Relaxed surfaces of Co2FeAl (Fm-3m)

Miller indices refer to the conventional cell with roughly a = 5.7 Å. A slab's termination, or an adsorbate's site, needn't be the most stable one. Unless it was free, the lattice is the bulk crystal's, which may come from another functional.

A (110) slab (4 Al, 8 Co and 4 Fe atoms, net moment 20.5 μB), relaxed in RPBE:
16
Lattice="4.0654 0 0 0 5.7494 0 0 0 20.2382" pbc="T T F"
Al 0 2.875 6.979
Fe 0 0 7.118
Co 2.033 1.44 7.139
Co 2.033 4.309 7.139
Al 2.033 0 9.131
Co 0 1.439 9.082
Fe 2.033 2.875 9.091
Co 0 4.311 9.082
Fe 0 0 11.147
Al 0 2.875 11.107
Co 2.033 1.436 11.156
Co 2.033 4.314 11.156
Co 0 1.434 13.099
Fe 2.033 2.875 13.12
Co 0 4.315 13.099
Al 2.033 0 13.259

A (110) slab with CH3 added as an adsorbate (8 Al, 1 C, 16 Co, 8 Fe and 3 H atoms, net moment 40.6 μB), relaxed in RPBE with the first 16 atoms held:
36
Lattice="4.0654 5.7494 0 -4.0654 5.7494 0 0 0 20.2382" pbc="T T F"
Al 0 2.875 5.729
Al 0 8.624 5.729
Fe 0 0 5.868
Co -2.033 4.309 5.889
Co 2.033 4.309 5.889
Fe 0 5.749 5.868
Co -2.033 7.19 5.889
Co 2.033 7.19 5.889
Co 0 1.439 7.832
Fe -2.033 2.875 7.841
Fe 2.033 2.875 7.841
Co 0 4.311 7.832
Co 0 7.188 7.832
Co 0 10.06 7.832
Al -2.033 5.749 7.881
Al 2.033 5.749 7.881
Fe -0.001 0.016 9.903
Al -0.006 2.875 9.863
Co -2.036 4.313 9.902
Co 2.027 4.313 9.898
Fe -0.001 5.734 9.903
Co -2.038 7.186 9.898
Co 2.029 7.186 9.902
Al 0.01 8.624 9.85
Co -0.002 7.182 11.834
Fe -1.968 8.624 11.842
Co -0.003 10.066 11.834
Co -0.005 1.484 11.894
Co -0.005 4.266 11.894
Fe 2.004 8.624 11.91
Al 2.026 5.744 11.973
Al -2.04 5.755 11.973
C -0.563 2.875 13.491
H 0.032 1.987 13.843
H 0.03 3.764 13.844
H -1.492 2.874 14.096

A (110) slab (8 Al, 16 Co and 8 Fe atoms, net moment 41 μB), relaxed in RPBE with the first 16 atoms held:
32
Lattice="4.0654 5.7494 0 -4.0654 5.7494 0 0 0 20.2382" pbc="T T F"
Al 0 2.875 5.729
Al 0 8.624 5.729
Fe 0 0 5.868
Co -2.033 4.309 5.889
Co 2.033 4.309 5.889
Fe 0 5.749 5.868
Co -2.033 7.19 5.889
Co 2.033 7.19 5.889
Co 0 1.439 7.832
Fe -2.033 2.875 7.841
Fe 2.033 2.875 7.841
Co 0 4.311 7.832
Co 0 7.188 7.832
Co 0 10.06 7.832
Al -2.033 5.749 7.881
Al 2.033 5.749 7.881
Fe 0 0.001 9.897
Al 0 2.875 9.856
Co -2.032 4.315 9.907
Co 2.033 4.315 9.906
Fe 0 5.749 9.897
Co -2.033 7.184 9.906
Co 2.033 7.184 9.907
Al 0 8.624 9.857
Co 0 1.437 11.848
Co 0 4.313 11.848
Co 0 7.183 11.848
Co 0 10.065 11.849
Fe -2.033 2.875 11.871
Fe 2.032 2.875 11.871
Al -2.032 5.749 12.013
Al 2.033 5.75 12.013
